Relaxed point defects in Zn2Sn2Sb3As (C2)

Each is one defect in a periodic cell, named by the atoms that it adds and removes. Nearby atoms may have rearranged, and its site needn't be the most stable one. Unless it was free, the lattice is the bulk crystal's, which may come from another functional.

In in place of one Zn atom (As6InSb18Sn12Zn11, charge +1), relaxed in r2SCAN+rVV10:
48
Lattice="4.1589 -9.2611 5.5254 4.1589 9.2611 5.5254 -5.4926 0 11.0453" pbc="T T T"
Sb 1.305 -4.565 4.305
Sb 1.447 1.735 4.269
In -0.701 0.025 4.741
Zn 2.177 -3.126 6.303
Zn 2.146 3.132 6.386
Sb 0.146 -1.563 6.871
Sn 4.8 -5.994 7.588
Sn 4.779 0.156 7.644
Sn 4.839 6.301 7.623
As 2.761 7.848 8.167
As 2.809 -4.417 8.288
As 2.784 1.753 8.295
Sn 0.767 -5.973 8.886
Sn 0.753 6.304 8.938
Sn 0.783 0.183 8.98
Sb -1.453 -4.555 9.836
Sb 5.46 -1.467 9.824
Sb -1.454 1.623 9.834
Zn 3.448 -3.08 10.245
Zn -3.458 -0.004 10.24
Zn 3.448 3.082 10.244
Sb 1.414 4.551 11.046
Sb 1.267 -7.692 11.08
Sb 1.42 -1.613 11.062
Zn -0.62 -3.089 11.847
Zn 6.27 0.032 11.807
Zn -0.623 3.078 11.852
Sb -2.631 -1.464 12.249
Sb 4.253 -4.555 12.257
Sb 4.261 1.624 12.26
Sn 2.043 -5.984 13.195
Sn 2.062 0.155 13.166
Sn 1.996 6.309 13.178
As 0.027 -4.403 13.813
As 0.062 1.751 13.797
As 0.026 7.932 13.818
Sn -1.968 -6.014 14.445
Sn -1.919 0.135 14.434
Sn -1.977 6.332 14.453
Sb 2.719 -1.468 15.353
Zn 0.704 -3.086 15.765
Zn 0.704 3.067 15.76
Sb -1.329 -7.787 16.549
Sb -1.322 -1.606 16.569
Sb -1.316 4.561 16.555
Zn 3.473 -0.034 17.402
Sb 1.537 -4.544 17.774
Sb 1.49 1.617 17.794

In in place of one Zn atom (As6InSb18Sn12Zn11, charge -1), loosely relaxed in r2SCAN+rVV10:
48
Lattice="4.1589 -9.2611 5.5254 4.1589 9.2611 5.5254 -5.4926 0 11.0453" pbc="T T T"
Sb 1.532 1.625 4.205
In -0.674 -0.004 4.62
Sb 3.919 -1.631 5.456
Sb 4.116 4.481 5.507
Zn 2.015 3.064 6.334
Zn 2.089 -3.232 6.385
Sb 0.082 -1.584 6.826
Sn 4.728 0.072 7.543
Sn 4.752 -6.029 7.637
Sn 4.798 6.285 7.576
As 2.719 7.801 8.096
As 2.791 1.73 8.267
As 2.768 -4.462 8.38
Sn 0.723 -6.006 8.917
Sn 0.793 0.155 8.944
Sn 0.841 6.208 9.175
Sb -1.527 1.514 9.722
Sb 5.447 -1.47 9.789
Sb 5.404 4.68 9.808
Sb -1.358 -4.435 9.95
Zn -3.46 -0.157 10.24
Zn 3.445 -3.074 10.323
Zn 3.471 2.99 10.267
Sb 1.249 -7.769 11.058
Sb 1.428 -1.549 11.106
Sb 1.383 4.23 11.351
Zn 6.434 -0.004 11.719
Zn -0.969 2.999 11.745
Zn -0.621 -2.96 11.946
Sb 4.466 1.587 12.232
Sb 4.25 -4.506 12.364
Sb -2.673 -1.427 12.373
Sn 2.008 -5.994 13.14
Sn 2.178 0.269 13.124
Sn 1.976 6.269 13.221
As 0.677 2.401 13.43
As -0.01 -4.42 13.815
As -0.048 7.873 13.781
Sn -2.027 -6.036 14.398
Sn -1.542 0.314 14.357
Sn -2.02 6.253 14.447
Sb 2.652 -1.5 15.255
Zn 0.77 3.185 15.739
Zn 0.541 -2.978 15.757
Sb -1.234 -7.765 16.496
Zn 3.404 -0.1 17.325
Sb 1.387 -4.507 17.716
Sb 1.444 1.591 17.723

In in place of one Zn atom (As6InSb18Sn12Zn11, charge +1), relaxed in HSE06:
48
Lattice="4.1589 -9.2611 5.5254 4.1589 9.2611 5.5254 -5.4926 0 11.0453" pbc="T T T"
Sb 1.312 -4.564 4.286
Sb 1.44 1.725 4.251
In -0.698 0.027 4.75
Zn 2.174 -3.116 6.295
Zn 2.139 3.131 6.38
Sb 0.133 -1.555 6.879
Sn 4.806 -5.992 7.584
Sn 4.793 0.155 7.641
Sn 4.843 6.3 7.619
As 2.765 7.83 8.184
As 2.803 -4.442 8.284
As 2.786 1.723 8.294
Sn 0.759 -5.978 8.894
Sn 0.746 6.306 8.947
Sn 0.776 0.181 8.982
Sb -1.443 -4.552 9.821
Sb 5.468 -1.469 9.806
Sb -1.446 1.622 9.818
Zn 3.447 -3.075 10.248
Zn -3.459 0.001 10.244
Zn 3.45 3.085 10.249
Sb 1.414 4.577 11.045
Sb 1.278 -7.679 11.077
Sb 1.418 -1.586 11.058
Zn -0.619 -3.083 11.846
Zn 6.272 0.031 11.806
Zn -0.625 3.085 11.848
Sb 4.247 -4.548 12.275
Sb -2.64 -1.463 12.266
Sb 4.257 1.622 12.278
Sn 2.055 -5.991 13.19
Sn 2.066 0.154 13.158
Sn 2.006 6.305 13.172
As 0.03 -4.437 13.811
As 0.058 1.722 13.797
As 0.027 7.902 13.817
Sn -1.929 0.131 14.44
Sn -1.975 -6.017 14.451
Sn -1.984 6.329 14.461
Sb 2.725 -1.467 15.329
Zn 0.705 -3.083 15.768
Zn 0.705 3.072 15.764
Sb -1.331 -7.761 16.553
Sb -1.318 -1.579 16.571
Sb -1.321 4.583 16.556
Zn 3.473 -0.035 17.393
Sb 1.53 -4.539 17.794
Sb 1.491 1.622 17.81

In in place of one Zn atom (As6InSb18Sn12Zn11, atomic moments summing to 0.5 μB), loosely relaxed in HSE06:
48
Lattice="4.1589 -9.2611 5.5254 4.1589 9.2611 5.5254 -5.4926 0 11.0453" pbc="T T T"
Sb 1.437 1.735 4.234
Sb 1.314 -4.561 4.271
In -0.687 0.03 4.686
Sb 4.14 -1.653 5.528
Zn 2.117 -3.136 6.332
Zn 2.112 3.139 6.377
Sb 0.103 -1.531 6.842
Sn 4.793 -5.998 7.558
Sn 4.774 0.131 7.6
Sn 4.868 6.298 7.589
As 2.787 7.815 8.145
As 2.785 -4.45 8.302
As 2.781 1.715 8.27
Sn 0.751 -5.989 8.922
Sn 0.771 0.172 8.966
Sn 0.768 6.304 9.003
Sb -1.447 -4.521 9.799
Sb 5.461 -1.448 9.797
Sb -1.446 1.631 9.806
Zn 3.464 -3.078 10.243
Zn -3.434 -0.014 10.24
Zn 3.477 3.055 10.222
Sb 1.431 -1.595 11.037
Sb 1.277 -7.73 11.07
Sb 1.41 4.487 11.051
Zn -0.61 -3.071 11.837
Zn 6.282 0.036 11.808
Zn -0.658 3.071 11.872
Sb 4.24 -4.525 12.304
Sb -2.611 -1.448 12.287
Sb 4.273 1.626 12.286
Sn 2.07 0.152 13.132
Sn 1.976 6.298 13.125
Sn 2.05 -6.008 13.156
As 0.04 -4.438 13.782
As 0.059 1.718 13.791
As 0.009 7.916 13.818
Sn -1.961 -6.029 14.456
Sn -1.916 0.12 14.482
Sn -1.992 6.334 14.469
Sb 2.705 -1.449 15.314
Zn 0.712 -3.088 15.732
Zn 0.721 3.086 15.729
Sb -1.312 -7.795 16.539
Sb -1.322 4.563 16.546
Zn 3.427 -0.035 17.401
Sb 1.524 -4.525 17.788
Sb 1.462 1.639 17.8

In in place of one Zn atom (As6InSb18Sn12Zn11, charge -1), loosely relaxed in HSE06:
48
Lattice="4.1589 -9.2611 5.5254 4.1589 9.2611 5.5254 -5.4926 0 11.0453" pbc="T T T"
Sb 1.515 1.624 4.197
In -0.672 0.006 4.629
Sb 3.926 -1.618 5.474
Sb 4.121 4.511 5.513
Zn 2.011 3.075 6.329
Zn 2.075 -3.227 6.373
Sb 0.066 -1.573 6.827
Sn 4.751 -6.043 7.636
Sn 4.737 0.065 7.551
Sn 4.809 6.299 7.574
As 2.728 7.788 8.113
As 2.783 1.698 8.26
As 2.77 -4.483 8.368
Sn 0.731 -6.013 8.924
Sn 0.784 0.142 8.944
Sn 0.821 6.216 9.176
Sb -1.515 1.518 9.699
Sb 5.462 -1.473 9.774
Sb 5.41 4.673 9.779
Sb -1.345 -4.443 9.918
Zn -3.457 -0.153 10.241
Zn 3.45 -3.075 10.319
Zn 3.468 2.989 10.267
Sb 1.27 -7.76 11.058
Sb 1.433 -1.535 11.095
Sb 1.379 4.245 11.358
Zn 6.428 0.002 11.725
Zn -0.976 2.993 11.748
Zn -0.619 -2.959 11.932
Sb 4.453 1.592 12.255
Sb 4.233 -4.51 12.379
Sb -2.671 -1.419 12.389
Sn 2.009 -5.999 13.136
Sn 2.178 0.271 13.111
Sn 1.985 6.261 13.217
As 0.687 2.387 13.424
As -0.008 -4.443 13.812
As -0.041 7.843 13.778
Sn -2.025 -6.039 14.401
Sn -1.556 0.315 14.377
Sn -2.022 6.252 14.451
Sb 2.664 -1.484 15.236
Zn 0.775 3.191 15.743
Zn 0.55 -2.979 15.76
Sb -1.239 -7.745 16.493
Zn 3.402 -0.092 17.326
Sb 1.37 -4.511 17.747
Sb 1.43 1.593 17.746

Al in place of one Sn atom (AlAs16Sb48Sn31Zn32, charge -1), relaxed in r2SCAN+rVV10:
128
Lattice="16.5567 0 -5.5172 5.4926 12.3482 -11.0453 -5.4926 12.3482 11.0453" pbc="T T T"
Zn 20.068 12.378 -15.779
As 20.675 11.036 -13.803
Sn 18.681 9.429 -13.146
Sb 16.452 10.882 -12.255
Sb 12.405 10.742 -11.035
Zn 17.266 18.519 -10.252
Zn 17.259 6.172 -10.236
Zn 10.348 9.273 -10.244
Zn 17.268 12.355 -10.241
Zn 10.308 15.48 -10.246
Sb 15.246 7.805 -9.815
Sb 8.343 10.905 -9.817
Sb 15.244 13.972 -9.814
Sn 13.034 6.323 -8.913
Sn 6.129 9.427 -8.924
Sn 13.01 12.516 -8.915
As 17.912 4.845 -8.275
As 11.017 7.935 -8.29
As 17.925 11.021 -8.283
As 10.991 14.121 -8.3
As 17.925 17.193 -8.288
Sn 15.937 3.215 -7.585
Sn 9.019 6.333 -7.623
Sn 15.927 9.418 -7.614
Sn 8.966 12.55 -7.616
Sn 15.921 15.599 -7.625
Sb 6.748 14.07 -6.854
Sb 13.717 4.703 -6.727
Sb 6.8 7.797 -6.735
Sb 13.7 10.88 -6.737
Sb 13.699 17.056 -6.733
Zn 11.693 9.251 -6.322
Zn 4.832 12.383 -6.341
Zn 11.679 15.433 -6.337
Sb 9.666 4.559 -5.509
Sb 2.753 7.65 -5.512
Sb 9.658 10.749 -5.532
Sb 2.759 13.82 -5.522
Sb 9.644 16.91 -5.516
Zn 7.589 15.399 -4.77
Zn 7.609 3.09 -4.722
Zn 14.531 6.138 -4.677
Zn 7.618 9.27 -4.722
Zn 14.507 12.349 -4.722
Zn 14.517 18.528 -4.722
Zn 7.613 21.614 -4.721
Sb 12.523 1.623 -4.297
Sb 5.592 4.712 -4.291
Sb 12.519 7.788 -4.301
Sb 5.601 10.898 -4.311
Sb 12.495 13.978 -4.301
Sb 5.602 17.069 -4.319
Sb 12.502 20.153 -4.292
Sn 10.295 0.166 -3.399
Sn 3.37 3.243 -3.39
Sn 10.293 6.33 -3.395
Sn 3.39 9.42 -3.399
Sn 10.277 12.5 -3.404
Sn 3.388 15.593 -3.415
Sn 10.281 18.674 -3.405
As 8.27 1.761 -2.763
As 8.273 7.932 -2.766
As 15.173 11.017 -2.766
As 8.264 14.112 -2.782
As 15.173 17.198 -2.76
As 8.268 20.281 -2.762
Sn 6.258 0.171 -2.102
Sn 13.229 3.259 -2.119
Sn 6.273 6.334 -2.099
Sn 13.173 9.414 -2.104
Sn 6.275 12.506 -2.11
Sn 13.173 15.592 -2.103
Sn 6.267 18.676 -2.112
Sb 4.031 1.615 -1.201
Sb 10.984 4.692 -1.221
Sb 4.041 7.78 -1.215
Sb 10.958 10.88 -1.214
Sb 4.057 13.972 -1.22
Sb 10.955 17.055 -1.21
Sb 4.053 20.145 -1.213
Zn 8.957 3.087 -0.806
Zn 2.057 6.129 -0.772
Zn 8.946 9.256 -0.807
Zn 2.047 12.348 -0.807
Zn 8.949 15.417 -0.813
Zn 2.043 18.518 -0.811
Zn 8.945 21.608 -0.806
Sb 6.911 4.551 0.008
Sb 0.01 7.634 0.01
Sb 6.91 10.734 0.009
Sb 0.006 13.823 0.007
Sb 6.922 16.909 0.007
Sb 0.012 20.001 0.008
Sb 0.056 1.561 0.114
Zn 4.859 9.251 0.792
Zn 11.765 12.349 0.803
Zn 4.871 15.435 0.798
Sb 9.756 7.795 1.224
Sb 2.849 10.885 1.225
Sb 9.757 13.98 1.236
Sb 2.855 17.062 1.224
Sb 2.731 4.645 1.275
Al 0.609 3.264 2.116
Sn 7.531 6.327 2.118
Sn 0.631 9.406 2.122
Sn 7.544 12.498 2.126
Sn 0.632 15.592 2.12
As -1.274 4.762 2.726
As 5.511 7.922 2.754
As 12.423 11.024 2.765
As 5.528 14.105 2.759
Sn 3.503 6.307 3.387
Sn 10.425 9.421 3.417
Sn 3.528 12.504 3.417
Sb 1.311 7.793 4.315
Sb 8.216 10.887 4.326
Sb 1.306 13.965 4.308
Zn -0.707 6.154 4.661
Zn 6.208 9.25 4.706
Zn -0.708 12.341 4.71
Zn 6.211 15.429 4.718
Zn -0.702 18.519 4.721
Sb -2.726 7.641 5.524
Sb 4.177 10.735 5.536
Sb -2.737 13.825 5.532
Sb 0.103 10.89 6.749
Sn -2.121 9.418 7.64
Zn -3.507 12.361 10.254

Ga in place of one Sn atom (As16GaSb48Sn31Zn32, charge -1), relaxed in r2SCAN+rVV10:
128
Lattice="16.5567 0 -5.5172 5.4926 12.3482 -11.0453 -5.4926 12.3482 11.0453" pbc="T T T"
Zn 20.068 12.383 -15.776
As 20.673 11.035 -13.804
Sn 18.679 9.429 -13.147
Sb 16.451 10.882 -12.256
Sb 12.403 10.741 -11.036
Zn 17.266 18.519 -10.253
Zn 17.257 6.171 -10.238
Zn 10.345 9.274 -10.244
Zn 17.268 12.356 -10.243
Zn 10.304 15.474 -10.241
Sb 15.246 7.805 -9.816
Sb 8.341 10.908 -9.818
Sb 15.244 13.973 -9.816
Sn 13.033 6.324 -8.915
Sn 6.128 9.428 -8.924
Sn 13.011 12.515 -8.916
As 17.909 4.845 -8.275
As 11.015 7.934 -8.291
As 17.925 11.022 -8.285
As 10.992 14.118 -8.298
As 17.924 17.193 -8.289
Sn 15.937 3.215 -7.583
Sn 9.018 6.333 -7.623
Sn 15.927 9.419 -7.615
Sn 8.965 12.55 -7.617
Sn 15.921 15.598 -7.625
Sb 6.745 14.074 -6.86
Sb 13.715 4.703 -6.729
Sb 6.799 7.797 -6.736
Sb 13.7 10.878 -6.737
Sb 13.698 17.055 -6.734
Zn 11.693 9.248 -6.321
Zn 4.83 12.385 -6.345
Zn 11.679 15.433 -6.337
Sb 9.664 4.558 -5.509
Sb 2.751 7.65 -5.512
Sb 9.657 10.748 -5.532
Sb 2.757 13.823 -5.525
Sb 9.643 16.911 -5.518
Zn 7.587 15.4 -4.775
Zn 7.606 3.089 -4.723
Zn 14.534 6.133 -4.68
Zn 7.617 9.269 -4.722
Zn 14.507 12.348 -4.723
Zn 14.515 18.527 -4.723
Zn 7.613 21.612 -4.723
Sb 12.522 1.625 -4.297
Sb 5.591 4.712 -4.292
Sb 12.52 7.784 -4.301
Sb 5.601 10.899 -4.313
Sb 12.495 13.977 -4.301
Sb 5.602 17.068 -4.318
Sb 12.501 20.154 -4.294
Sn 10.294 0.167 -3.401
Sn 3.368 3.244 -3.39
Sn 10.292 6.329 -3.395
Sn 3.389 9.419 -3.398
Sn 10.276 12.5 -3.405
Sn 3.387 15.592 -3.415
Sn 10.28 18.675 -3.406
As 8.269 1.761 -2.764
As 8.271 7.931 -2.767
As 15.172 11.016 -2.766
As 8.262 14.111 -2.786
As 15.172 17.198 -2.76
As 8.267 20.281 -2.763
Sn 6.258 0.17 -2.104
Sn 13.233 3.262 -2.123
Sn 6.271 6.333 -2.099
Sn 13.173 9.413 -2.105
Sn 6.274 12.505 -2.11
Sn 13.173 15.592 -2.103
Sn 6.265 18.678 -2.112
Sb 4.033 1.616 -1.202
Sb 10.985 4.691 -1.222
Sb 4.038 7.777 -1.212
Sb 10.957 10.879 -1.215
Sb 4.057 13.972 -1.22
Sb 10.953 17.053 -1.212
Sb 4.051 20.146 -1.214
Zn 8.954 3.089 -0.806
Zn 2.05 6.126 -0.769
Zn 8.945 9.256 -0.807
Zn 2.046 12.348 -0.808
Zn 8.946 15.415 -0.815
Zn 2.041 18.517 -0.812
Zn 8.944 21.608 -0.806
Sb 6.905 4.55 0.01
Sb 0.009 7.636 0.01
Sb 6.909 10.734 0.009
Sb 0.006 13.822 0.007
Sb 6.92 16.91 0.006
Sb 0.011 20.001 0.008
Sb 0.056 1.569 0.125
Zn 4.857 9.251 0.791
Zn 11.763 12.349 0.802
Zn 4.871 15.435 0.798
Sb 9.757 7.795 1.223
Sb 2.848 10.885 1.223
Sb 9.756 13.98 1.236
Sb 2.854 17.062 1.224
Sb 2.724 4.637 1.274
Ga 0.624 3.257 2.117
Sn 7.531 6.328 2.116
Sn 0.631 9.406 2.122
Sn 7.543 12.498 2.125
Sn 0.632 15.592 2.12
As -1.267 4.76 2.72
As 5.51 7.922 2.753
As 12.421 11.027 2.767
As 5.526 14.105 2.758
Sn 3.502 6.306 3.384
Sn 10.424 9.422 3.417
Sn 3.527 12.504 3.416
Sb 1.31 7.791 4.314
Sb 8.217 10.89 4.327
Sb 1.304 13.964 4.308
Zn -0.704 6.146 4.659
Zn 6.207 9.252 4.704
Zn -0.71 12.34 4.71
Zn 6.209 15.429 4.718
Zn -0.704 18.519 4.72
Sb -2.724 7.638 5.521
Sb 4.175 10.735 5.535
Sb -2.739 13.824 5.533
Sb 0.102 10.889 6.747
Sn -2.124 9.418 7.639
Zn -3.508 12.369 10.255

Ge in place of one Sb atom (As6GeSb17Sn12Zn12, charge +1), relaxed in r2SCAN+rVV10:
48
Lattice="4.1589 -9.2611 5.5254 4.1589 9.2611 5.5254 -5.4926 0 11.0453" pbc="T T T"
Sb 1.273 -4.48 4.215
Sb 1.35 1.529 4.429
Zn -0.714 -0.067 4.738
Ge 3.614 -7.173 5.971
Zn 2.148 -3.115 6.27
Zn 2.167 3.095 6.35
Sb 0.148 -1.504 6.771
As 2.805 -5.117 7.545
Sn 4.786 0.213 7.631
Sn 4.711 6.356 7.581
Sn 5.238 -6.138 7.725
As 2.774 1.784 8.324
As 2.749 7.967 8.266
Sn 0.762 -6.148 8.867
Sn 0.736 0.199 8.923
Sn 0.774 6.346 8.929
Sb -1.416 -4.605 9.793
Sb 5.591 -1.313 9.833
Sb -1.47 1.74 9.836
Zn -3.209 -0.141 10.141
Zn 3.509 3.1 10.257
Zn 3.576 -2.72 10.592
Sb 1.417 -7.818 11.041
Sb 1.265 -1.632 11.008
Sb 1.474 4.58 11.033
Zn -0.729 -3.155 11.845
Zn 6.318 0.145 11.907
Zn -0.515 3.094 11.892
Sb 4.109 1.526 12.246
Sb 4.274 -4.569 12.253
Sb -2.7 -1.453 12.29
Sb -2.463 4.783 12.262
Sn 2.004 -5.979 13.11
Sn 1.938 0.073 13.165
Sn 2.067 6.326 13.168
As 0.012 -4.404 13.82
As 0.052 7.966 13.769
As 0.009 1.724 13.851
Sn -1.949 0.097 14.517
Sn -1.921 6.367 14.482
Sn -1.947 -5.999 14.611
Sb 2.712 -1.472 15.364
Zn 0.73 -3.115 15.768
Zn 0.734 3.049 15.787
Sb -1.309 4.558 16.541
Sb -1.28 -1.65 16.624
Zn 3.496 0.039 17.355
Sb 1.535 1.68 17.886

Ge in place of one Sb atom (As16GeSb47Sn32Zn32, charge -1), relaxed in r2SCAN+rVV10:
128
Lattice="16.5567 0 -5.5172 5.4926 12.3482 -11.0453 -5.4926 12.3482 11.0453" pbc="T T T"
Zn 20.033 12.351 -15.764
Sn 18.679 9.431 -13.147
Sb 16.452 10.884 -12.253
Sb 12.404 10.742 -11.033
Zn 17.256 6.174 -10.248
Zn 10.343 9.283 -10.234
Zn 17.281 12.365 -10.249
Zn 10.34 15.457 -10.229
Zn 17.26 18.519 -10.248
Sb 15.246 7.806 -9.818
Sb 8.351 10.924 -9.779
Sb 15.243 13.967 -9.813
Sn 13.029 6.329 -8.919
Sn 6.133 9.43 -8.933
Sn 12.996 12.523 -8.914
Sn 6.179 15.484 -8.758
As 17.915 4.843 -8.29
As 11.013 7.937 -8.286
As 4.124 11.031 -8.279
As 17.924 11.024 -8.288
As 10.968 14.104 -8.279
As 17.926 17.191 -8.29
Sn 15.931 3.234 -7.597
Sn 9.012 6.337 -7.628
Sn 15.92 9.43 -7.625
Sn 8.853 12.632 -7.579
Sn 15.921 15.597 -7.627
Sb 13.708 4.707 -6.728
Sb 6.796 7.802 -6.738
Sb 13.692 10.884 -6.74
Ge 6.768 13.966 -6.684
Sb 13.7 17.054 -6.731
Zn 4.921 12.439 -6.398
Zn 11.664 9.277 -6.325
Zn 11.679 15.433 -6.34
Sb 9.631 10.775 -5.555
Sb 9.661 4.562 -5.516
Sb 2.753 7.651 -5.514
Sb 2.796 13.804 -5.529
Sb 9.631 16.892 -5.517
Zn 7.574 15.317 -4.851
Zn 7.608 3.089 -4.729
Zn 14.523 6.162 -4.7
Zn 7.613 9.281 -4.726
Zn 14.507 12.351 -4.726
Zn 14.516 18.528 -4.723
Zn 7.614 21.608 -4.727
Sb 12.515 1.627 -4.294
Sb 5.596 4.715 -4.298
Sb 12.505 7.804 -4.307
Sb 5.594 10.916 -4.334
Sb 12.491 13.975 -4.302
Sb 5.63 17.031 -4.31
Sb 12.5 20.15 -4.292
Sn 10.291 0.16 -3.402
Sn 3.38 3.24 -3.395
Sn 10.287 6.332 -3.401
Sn 3.394 9.429 -3.408
Sn 10.269 12.495 -3.41
Sn 3.388 15.59 -3.419
Sn 10.274 18.669 -3.414
As 8.268 1.76 -2.768
As 8.269 7.938 -2.773
As 15.173 11.018 -2.77
As 8.265 14.12 -2.794
As 15.174 17.196 -2.762
As 8.266 20.28 -2.764
Sn 6.262 0.164 -2.106
Sn 13.195 3.25 -2.096
Sn 6.275 6.336 -2.105
Sn 13.175 9.416 -2.105
Sn 6.28 12.509 -2.124
Sn 13.173 15.592 -2.108
Sn 6.262 18.675 -2.117
Sb 4.042 1.62 -1.199
Sb 10.96 4.7 -1.217
Sb 4.046 7.787 -1.221
Sb 10.958 10.882 -1.216
Sb 4.062 13.97 -1.224
Sb 10.953 17.054 -1.217
Sb 4.054 20.149 -1.206
Zn 8.948 3.078 -0.802
Zn 2.036 6.159 -0.807
Zn 8.946 9.257 -0.811
Zn 2.048 12.351 -0.813
Zn 8.946 15.418 -0.822
Zn 2.045 18.516 -0.815
Zn 8.944 21.609 -0.808
Sb 6.912 4.558 0.006
Sb 0.005 7.65 0.004
Sb 6.912 10.738 0.001
Sb 0.008 13.823 0.005
Sb 6.92 16.912 0.006
Sb 0.014 19.997 0.007
Sb 0.036 1.491 0.054
Zn 4.863 9.259 0.786
Zn 11.766 12.35 0.801
Zn 4.87 15.434 0.793
Sb 2.803 4.695 1.237
Sb 9.756 7.801 1.223
Sb 2.85 10.889 1.22
Sb 9.757 13.983 1.233
Sb 2.855 17.061 1.221
Sn 7.538 6.329 2.12
Sn 0.635 9.412 2.124
Sn 7.541 12.502 2.12
Sn 0.634 15.593 2.117
As 5.521 7.933 2.749
As -1.345 4.815 2.753
As 12.428 11.021 2.759
As 5.525 14.106 2.757
Sn 3.525 6.321 3.406
Sn 10.429 9.42 3.418
Sn 3.525 12.506 3.415
Sb 1.306 7.783 4.311
Sb 8.213 10.885 4.314
Sb 1.304 13.965 4.304
Zn -0.705 6.145 4.719
Zn 6.209 9.25 4.708
Zn -0.709 12.34 4.708
Zn 6.204 15.429 4.718
Zn -0.702 18.522 4.715
Sb -2.732 7.642 5.528
Sb 4.174 10.735 5.53
Sb -2.737 13.825 5.529
Sb 0.105 10.888 6.744
Sn -2.116 9.416 7.642
Zn -3.461 12.328 10.253

Ag in place of one Zn atom (AgAs6Sb18Sn12Zn11, charge +1), loosely relaxed in r2SCAN+rVV10:
48
Lattice="4.1589 -9.2611 5.5254 4.1589 9.2611 5.5254 -5.4926 0 11.0453" pbc="T T T"
Sb 1.585 1.882 4.209
Ag -0.445 0.45 4.896
Zn 2.25 -3.234 6.052
Zn 2.239 3.191 6.378
Sb 0.182 -1.628 6.696
Sb 0.221 4.764 6.849
Sn 4.838 -5.966 7.519
Sn 4.767 0.05 7.588
Sn 4.456 6.668 7.73
As 2.86 -4.314 8.172
As 2.79 1.673 8.236
Sn 0.89 -5.947 8.77
Sn 1.269 6.75 8.82
Sn 0.791 0.078 8.877
Sb 5.395 4.692 9.612
Sb -1.369 -4.624 9.836
Sb 5.438 -1.616 9.765
Sb -1.45 1.514 9.771
Zn -3.448 -0.153 10.143
Zn 3.41 3.065 10.163
Zn 3.435 -3.226 10.309
Sb 1.342 4.604 10.769
Sb 1.426 -1.631 11.035
Sb 1.166 -7.567 11.083
As 1.816 8.354 11.177
Zn 6.204 0.198 11.417
Zn -0.635 3.058 11.713
Zn -0.618 -3.091 11.837
Sb -2.691 -1.535 12.22
Sb 4.239 1.65 12.214
Sn 2.051 0.161 13.145
Sn 2.008 6.102 13.099
Sn 2.146 -5.96 13.223
As 0.098 1.841 13.71
As 0.041 -4.457 13.758
As -0.035 7.729 13.805
Sn -1.984 -6.062 14.334
Sn -1.905 0.206 14.267
Sn -1.967 6.12 14.557
Sb 2.755 -1.624 15.16
Zn 0.675 -3.121 15.691
Zn 0.761 3.025 15.739
Sb -1.334 -1.569 16.395
Sb -1.245 -7.78 16.476
Sb -1.141 4.612 16.777
Zn 3.313 -0.345 17.348
Sb 1.577 -4.518 17.714
Sb 1.506 1.495 17.725

Ag in place of one Zn atom (AgAs6Sb18Sn12Zn11, atomic moments summing to 0.6 μB), loosely relaxed in r2SCAN+rVV10:
48
Lattice="4.1589 -9.2611 5.5254 4.1589 9.2611 5.5254 -5.4926 0 11.0453" pbc="T T T"
Ag -0.863 -0.705 3.152
Sb 1.317 -4.538 4.175
Sb 1.019 1.357 4.158
As -1.898 -0.664 5.519
Sb 4.133 4.487 5.588
Zn 2.272 -3.074 6.092
Zn 2 2.91 6.195
Sb 0.177 4.721 6.74
Sb 0.242 -1.478 6.839
Sn 4.827 -6.002 7.634
Sn 4.731 6.476 7.575
Sn 4.772 0.137 7.669
As 2.84 -4.297 8.171
As 2.769 1.751 8.261
Sn 1.055 6.743 8.637
Sn 0.893 -5.95 8.836
Sn 0.808 0.178 9.038
Sb -1.387 -4.604 9.82
Sb 5.515 -1.502 9.845
Sb -1.451 1.609 9.867
Zn 3.503 -3.135 10.226
Zn 3.43 3.158 10.191
Zn -3.43 -0.089 10.265
Sb 1.399 4.748 10.794
Sb 1.528 -1.593 11.103
Sb 1.17 -7.565 11.192
Zn -0.489 -3.135 11.808
Zn -0.567 3.179 11.767
Zn 6.271 -0.023 11.881
Sb -2.526 -1.571 12.205
Sb 4.257 1.64 12.246
Sn 2.09 6.262 13.108
Sn 2.021 0.221 13.239
Sn 2.137 -5.919 13.282
As 0.044 -4.435 13.82
As 0.008 1.862 13.769
As 0.059 7.851 13.835
Sn -2.019 0.211 14.326
Sn -1.952 -6.076 14.456
Sn -1.93 6.256 14.51
Sb 2.768 -1.528 15.29
Zn 0.71 -3.087 15.736
Zn 0.718 3.081 15.778
Sb -1.256 -1.496 16.453
Sb -1.298 -7.826 16.609
Zn 3.402 -0.163 17.418
Sb 1.545 -4.518 17.772
Sb 1.489 1.58 17.794
